Relaxed structures: Pnma Sr3GeO(100) on Ia-3 Ho2O3(110)

2 cells of Sr3GeO(100) on 2 of Ho2O3(110), with [010] along [001]; the film is strained by +4.3% and +4.2% in the plane and −2.1% along its normal. The learned potential PET-MAD placed the film on the substrate, for up to three pairs of terminations. DFT then relaxed up to 6 Å on each side of the interface, with the rest of the substrate held and the rest of the film rigid, and the same atoms of each slab alone.

The interface (28 Ge, 80 Ho, 148 O and 84 Sr atoms), relaxed in r2SCAN+rVV10:
340
Lattice="6.0621 8.573 0 -12.1241 8.573 0 0 0 56" pbc="T T F"
O 0.842 4.227 6.764
O -8.315 10.906 6.823
O 0.778 10.906 6.823
O -2.189 12.8 6.764
Ho -7.83 8.787 6.942
Ho 1.264 8.787 6.942
O -2.484 5.887 6.976
O -6.668 6.913 7.011
O 2.425 6.913 7.011
O -5.515 14.46 6.976
Ho 1.524 2.198 7.125
Ho -1.507 10.771 7.125
Ho -4.517 6.477 7.163
Ho 4.576 6.478 7.163
O -0.674 1.921 7.333
Ho -1.246 4.128 7.313
O -3.705 10.494 7.333
Ho -4.277 12.701 7.313
O -9.868 8.585 7.377
O -0.775 8.585 7.377
Ho -7.388 5.299 8.484
Ho 1.705 5.299 8.484
O -3.882 7.761 8.734
O 5.211 7.761 8.734
O -5.087 5.184 8.762
Ho -1.695 7.21 8.809
O -6.921 9.364 8.787
O 2.172 9.364 8.787
O -8.118 13.757 8.762
Ho -4.726 15.783 8.809
Ho -7.758 11.539 8.877
Ho 1.335 11.539 8.877
O -2.546 3.356 9.03
O -0.467 5.348 9.025
O -5.577 11.929 9.03
O -3.498 13.921 9.025
Ho -1.675 1.241 9.138
O 2.053 3.067 9.055
Ho -4.706 9.814 9.138
O -0.978 11.64 9.055
O -9.826 8.477 10.448
O -0.733 8.477 10.448
O -7.064 6.371 10.521
O 2.029 6.371 10.521
Ho -4.75 6.563 10.564
Ho 4.343 6.563 10.564
O -0.46 2.288 10.715
O -3.491 10.861 10.715
Ho -1.501 4.295 10.787
Ho -7.582 8.571 10.799
Ho 1.511 8.571 10.799
Ho -4.532 12.868 10.787
O -2.557 6.288 10.853
O -5.588 14.861 10.853
Ho -10.403 10.588 11.015
Ho -1.31 10.588 11.015
O -8.098 10.78 11.011
O 0.996 10.78 11.011
O -5.326 8.642 11.113
O 3.767 8.642 11.113
Ho -10.412 7.362 12.426
Ho -1.319 7.362 12.426
O -2.562 3.208 12.501
O -5.07 5.537 12.511
O -5.593 11.782 12.501
O -8.101 14.11 12.511
O -0.469 5.212 12.589
O -3.5 13.785 12.589
Ho -1.319 1.349 12.666
O 2.039 3.439 12.743
Ho -7.381 5.636 12.666
Ho 1.712 5.636 12.666
Ho -4.35 9.922 12.666
O -0.992 12.012 12.743
O -8.245 7.782 12.822
O 0.848 7.782 12.822
O -11.276 9.37 12.831
O -2.183 9.37 12.831
Ho -4.743 3.354 12.907
Ho -7.774 11.927 12.907
O -5.214 8.567 14.202
O 3.879 8.567 14.202
Ho -1.712 4.426 14.282
O -2.309 6.666 14.29
Ho -4.743 12.998 14.282
O -5.34 15.239 14.29
O -8.371 10.397 14.434
O 0.722 10.397 14.434
Ho 1.516 2.143 14.522
Ho -4.547 6.43 14.522
Ho 4.547 6.43 14.522
Ho -1.516 10.716 14.522
O -0.722 2.463 14.61
O -3.753 11.036 14.61
O -3.879 4.292 14.843
O -6.784 6.194 14.755
O 2.309 6.194 14.755
Ho -7.381 8.434 14.763
Ho 1.712 8.434 14.763
O -6.91 12.865 14.843
Ho -1.319 0.933 16.138
Ho -4.35 9.506 16.138
O 2.183 3.49 16.213
O -0.848 5.078 16.223
O -0.848 12.063 16.213
O -3.879 13.651 16.223
O -11.132 9.421 16.301
O -2.039 9.421 16.301
Ho -1.712 7.223 16.378
Ho -7.774 11.51 16.378
Ho 1.319 11.51 16.378
Ho -4.743 15.797 16.378
O -4.023 7.323 16.534
O 5.07 7.323 16.534
O -8.624 7.648 16.456
O 0.468 7.648 16.456
O -6.531 9.651 16.544
O 2.562 9.651 16.544
Ho -7.774 5.497 16.619
Ho 1.319 5.497 16.619
O -3.753 4.203 17.914
O -6.784 12.776 17.914
O -0.992 2.098 18.002
Ho 1.319 2.282 17.994
O -4.023 10.671 18.002
Ho -1.712 10.855 17.994
O -6.531 6.57 18.146
O 2.562 6.57 18.146
Ho -1.516 4.287 18.235
Ho -7.578 8.573 18.235
Ho 1.515 8.573 18.235
Ho -4.546 12.86 18.235
O -8.624 10.576 18.323
O 0.469 10.576 18.323
Ho -4.35 6.291 18.475
O -2.039 6.475 18.467
Ho -7.381 14.864 18.475
O -5.07 15.048 18.467
O 0.722 4.37 18.555
O -2.309 12.943 18.555
Ho -7.357 11.648 19.826
Ho -4.34 3.074 19.852
O 0.484 7.5 19.925
O -11.121 9.788 19.938
O -2.056 9.817 19.901
O -8.644 7.523 19.964
O -6.528 9.492 20.032
O 2.591 9.494 20.01
Ho -1.31 1.375 20.097
Ho 1.689 5.63 20.103
Ho -7.386 5.667 20.085
O -3.995 7.718 20.13
O 5.085 7.739 20.142
Ho -4.351 9.912 20.099
O -5.251 5.058 20.192
O -8.27 13.652 20.224
O -2.171 3.544 20.304
Ho -1.695 7.66 20.29
O -5.18 12.084 20.31
Ho -4.761 16.192 20.342
O -8.359 10.959 21.643
O 0.798 4.295 21.732
Ho 1.378 8.696 21.729
O 0.74 10.913 21.693
O -2.188 12.938 21.671
Ho -7.789 8.723 21.768
O -2.224 6.195 21.895
Ho -4.51 6.365 21.904
Ho 4.46 6.47 21.922
Ho -10.585 10.726 21.942
Ho -1.502 10.787 21.864
O -5.364 14.646 21.939
O -6.715 6.801 22.024
O 2.244 6.695 22.051
O -0.71 1.98 22.181
O -0.807 8.678 22.232
O -3.731 10.432 22.218
Ho -1.39 4.209 22.303
Ho -4.319 12.692 22.299
O -9.99 8.562 22.409
O -4.996 4.902 23.435
Ho -7.208 5.236 23.539
O -3.892 7.673 23.509
O 5.147 7.828 23.506
Ho 1.668 5.079 23.593
O 2.344 9.369 23.607
Ho -7.643 11.704 23.624
O -8.195 13.77 23.598
Ho -1.74 7.514 23.688
O -7.073 9.483 23.724
Ho 1.191 11.35 23.805
O -9.934 11.511 23.848
O -1.058 11.614 23.817
Ho -4.867 15.75 23.755
Ho -1.672 1.285 23.943
O -2.611 3.347 23.941
Ho -4.914 9.509 23.908
O -5.414 11.751 23.975
O -3.302 14.185 24.134
O -0.385 5.848 24.161
Sr -3.492 5.335 25.426
Sr 3.878 6.877 25.446
Sr -2.838 11.774 25.489
Sr -9.44 9.945 25.659
Ge -2.958 8.729 26.607
Sr -0.186 6.448 26.74
Ge 0.015 0.129 26.798
Sr -8.905 6.355 26.919
Ge -6.132 4.415 26.994
O -1.715 4.399 27.119
O 1.655 8.524 27.11
O -7.803 8.694 27.092
Sr -6.239 11.156 27.062
Ge -8.98 12.847 27.06
Sr 3.128 10.571 27.233
O -4.398 12.874 27.176
Sr -5.772 7.666 28.118
Sr 0.25 3.298 28.27
Sr -0.045 9.795 28.348
Sr -5.893 14.281 28.608
Sr 2.713 7.216 28.707
Sr -3.188 11.667 28.782
Sr -2.97 5.149 28.953
Sr -9.003 9.368 29.011
Sr -6.368 4.608 30.333
Ge -0.099 6.493 30.328
Sr -0.37 0.318 30.419
O 1.448 2.202 30.435
O -4.579 6.538 30.42
O 4.505 6.546 30.445
Ge -6.099 10.782 30.364
O -1.582 10.774 30.447
Sr -8.791 12.687 30.445
Ge -3.088 2.183 30.493
Sr -2.768 8.428 30.483
Ge -3.127 15.025 30.482
Sr -0.018 3.658 31.966
Sr 2.657 7.443 31.961
Sr -6.08 7.944 31.966
Sr -3.405 11.729 31.961
Sr -3.404 5.295 32.32
Sr -9.466 9.582 32.32
Sr -0.016 10.091 32.32
Sr -6.078 14.378 32.32
Ge 2.999 4.366 33.798
Ge -3.063 8.652 33.798
Sr -2.716 1.974 33.861
O -1.544 4.368 33.885
Sr -8.778 6.26 33.861
Sr -0.365 6.749 33.911
O 1.489 8.649 33.886
O -7.606 8.654 33.885
Sr -6.427 11.036 33.911
O -4.573 12.936 33.886
Ge -0.024 0.074 33.966
Ge -6.086 4.361 33.966
Sr 0.319 3.432 35.449
Sr 2.994 7.208 35.446
Sr -5.743 7.718 35.449
Sr -3.068 11.495 35.446
Sr -3.072 5.069 35.802
Sr -9.134 9.356 35.802
Sr 0.315 9.855 35.805
Sr -5.747 14.142 35.805
Sr -0.368 0.321 37.338
Sr -6.43 4.608 37.338
Ge -0.031 6.502 37.285
Ge -6.093 10.788 37.285
O 1.488 2.222 37.369
O -4.574 6.508 37.369
O 4.518 6.512 37.369
Sr -2.717 8.404 37.397
O -1.544 10.798 37.369
Sr -8.779 12.691 37.397
Ge -3.073 2.227 37.455
Ge -9.135 6.513 37.455
Sr -0.018 3.658 38.935
Sr 2.657 7.443 38.93
Sr -6.08 7.944 38.935
Sr -3.405 11.729 38.93
Sr -3.404 5.295 39.289
Sr -9.466 9.582 39.289
Sr -0.016 10.091 39.289
Sr -6.078 14.378 39.289
Sr -2.716 1.974 40.83
Ge 2.999 4.366 40.767
Sr -8.778 6.26 40.83
Ge -3.063 8.652 40.767
Ge -0.024 0.074 40.935
Ge -6.086 4.361 40.935
O -1.544 4.368 40.854
Sr -0.365 6.749 40.88
O 1.489 8.649 40.855
O -7.606 8.654 40.854
Sr -6.427 11.036 40.88
O -4.573 12.936 40.855
Sr 0.319 3.432 42.418
Sr 2.994 7.208 42.415
Sr -5.743 7.718 42.418
Sr -3.068 11.495 42.415
Sr -3.072 5.069 42.771
Sr -9.134 9.356 42.771
Sr 0.315 9.855 42.774
Sr -5.747 14.142 42.774
Sr -0.347 0.352 44.298
O 1.512 2.213 44.3
Sr -6.409 4.639 44.298
O -4.55 6.5 44.3
O 4.518 6.498 44.307
Ge 0.049 6.576 44.272
O -1.544 10.785 44.307
Ge -6.013 10.863 44.272
Ge -3.045 2.251 44.402
Ge -9.107 6.537 44.402
Sr -2.714 8.359 44.352
Sr -8.776 12.646 44.352
Sr -0.04 3.651 45.782
Sr -6.102 7.938 45.782
Sr 0.212 10.032 45.962
Sr -5.85 14.318 45.962
Sr 2.92 7.29 46.146
Sr -3.142 11.577 46.146
Sr -3.356 5.297 46.51
Sr -9.418 9.584 46.51
Ge 2.956 4.303 47.684
Ge -3.106 8.589 47.684
Ge 5.877 8.658 47.703
Ge -0.185 12.944 47.703
O -1.317 4.092 47.793
Sr -0.246 6.779 47.779
O -7.379 8.378 47.793
Sr 3.213 10.556 47.816
Sr -6.308 11.065 47.779
Sr -2.849 14.842 47.816
O 1.001 8.929 47.918
O -5.061 13.216 47.918
Sr 0.433 3.008 49.088
Sr -5.629 7.295 49.088
Sr -0.691 10.202 49.16
Sr -6.753 14.488 49.16

The strained slab of Pnma Sr3GeO(100) alone (28 Ge, 28 O and 84 Sr atoms), relaxed in r2SCAN+rVV10:
140
Lattice="6.0621 8.573 0 -12.1241 8.573 0 0 0 38.4" pbc="T T F"
Sr 3.657 7.104 7.394
Sr -2.408 11.388 7.393
Sr -3.531 5.71 7.474
Sr -9.59 9.995 7.474
O 1.958 8.365 8.644
O -4.107 12.651 8.643
Sr -0.206 6.742 8.736
Sr -6.263 11.031 8.739
O -1.781 4.612 8.766
O -7.845 8.89 8.767
Sr 3.201 10.553 8.79
Sr -2.859 14.842 8.786
Ge -0.003 0.124 8.925
Ge -6.066 4.408 8.925
Ge -2.907 8.617 8.901
Ge -8.966 12.903 8.9
Sr 0.245 3.426 10.059
Sr -5.82 7.713 10.059
Sr 0.05 9.995 10.437
Sr -6.01 14.285 10.437
Sr 2.779 7.304 10.595
Sr -3.279 11.598 10.596
Sr -3.035 5.11 10.773
Sr -9.1 9.393 10.773
Ge -0.052 6.493 12.147
Ge -6.112 10.779 12.147
Sr -0.368 0.37 12.214
Sr -6.426 4.655 12.214
O 1.455 2.239 12.27
O -4.608 6.527 12.27
O 4.516 6.523 12.261
Sr -2.757 8.398 12.269
Ge 2.917 10.735 12.264
O -1.545 10.809 12.261
Sr -8.816 12.681 12.269
Ge -3.144 15.018 12.264
Sr -0.025 3.668 13.798
Sr 2.651 7.452 13.793
Sr -6.087 7.954 13.798
Sr -3.412 11.739 13.793
Sr -3.41 5.305 14.152
Sr -9.473 9.592 14.152
Sr -0.023 10.101 14.152
Sr -6.085 14.387 14.152
Ge 2.992 4.376 15.63
Ge -3.07 8.662 15.63
Sr -2.722 1.984 15.693
O -1.55 4.378 15.717
Sr -8.784 6.27 15.693
Sr -0.371 6.759 15.743
O -7.612 8.664 15.717
O 1.483 8.659 15.718
Sr -6.434 11.046 15.743
O -4.579 12.946 15.718
Ge -0.031 0.084 15.798
Ge -6.093 4.371 15.798
Sr 0.313 3.442 17.281
Sr 2.988 7.218 17.278
Sr -5.749 7.728 17.281
Sr -3.074 11.505 17.278
Sr -3.078 5.079 17.634
Sr -9.14 9.366 17.634
Sr 0.309 9.865 17.637
Sr -5.753 14.151 17.637
Ge -0.037 6.512 19.117
Ge -6.099 10.798 19.117
Sr -0.374 0.331 19.17
O 1.482 2.232 19.201
Sr -6.436 4.618 19.17
O -4.58 6.518 19.201
O 4.511 6.522 19.201
Sr -2.724 8.414 19.229
O -1.551 10.808 19.201
Sr -8.786 12.7 19.229
Ge -3.079 2.237 19.287
Ge -9.141 6.523 19.287
Sr -0.025 3.668 20.767
Sr 2.651 7.452 20.762
Sr -6.087 7.954 20.767
Sr -3.412 11.739 20.762
Sr -3.41 5.305 21.121
Sr -9.473 9.592 21.121
Sr -0.023 10.101 21.12
Sr -6.085 14.387 21.12
Ge 2.992 4.376 22.599
Ge -3.07 8.662 22.599
Sr -2.722 1.984 22.662
O -1.55 4.378 22.686
Sr -8.784 6.27 22.662
Sr -0.371 6.759 22.712
O -7.612 8.664 22.686
O 1.483 8.659 22.687
Sr -6.434 11.046 22.712
O -4.579 12.946 22.687
Ge -0.031 0.084 22.767
Ge -6.093 4.371 22.767
Sr 2.988 7.218 24.247
Sr -3.074 11.505 24.247
Sr 0.313 3.442 24.25
Sr -5.749 7.728 24.25
Sr -3.078 5.079 24.603
Sr -9.14 9.366 24.603
Sr 0.309 9.865 24.606
Sr -5.753 14.151 24.606
Sr -0.353 0.362 26.13
O 1.506 2.223 26.131
Sr -6.415 4.649 26.13
O -4.556 6.51 26.131
O 4.512 6.508 26.139
Ge 0.043 6.586 26.104
O -1.55 10.794 26.139
Ge -6.019 10.872 26.104
Ge -3.051 2.261 26.234
Ge -9.113 6.547 26.234
Sr -2.72 8.369 26.183
Sr -8.782 12.655 26.183
Sr -0.046 3.661 27.614
Sr -6.108 7.948 27.614
Sr 0.206 10.041 27.794
Sr -5.856 14.328 27.794
Sr 2.914 7.3 27.978
Sr -3.148 11.587 27.978
Sr -3.363 5.307 28.342
Sr -9.425 9.594 28.342
Ge 2.95 4.312 29.516
Ge -3.113 8.599 29.516
Ge 5.871 8.668 29.535
Ge -0.191 12.954 29.535
O -1.323 4.101 29.624
Sr -0.252 6.789 29.611
O -7.385 8.388 29.624
Sr 3.206 10.566 29.648
Sr -6.315 11.075 29.611
Sr -2.856 14.852 29.648
O 0.995 8.939 29.75
O -5.067 13.226 29.75
Sr 0.427 3.018 30.92
Sr -5.635 7.305 30.92
Sr -0.697 10.212 30.992
Sr -6.76 14.498 30.992
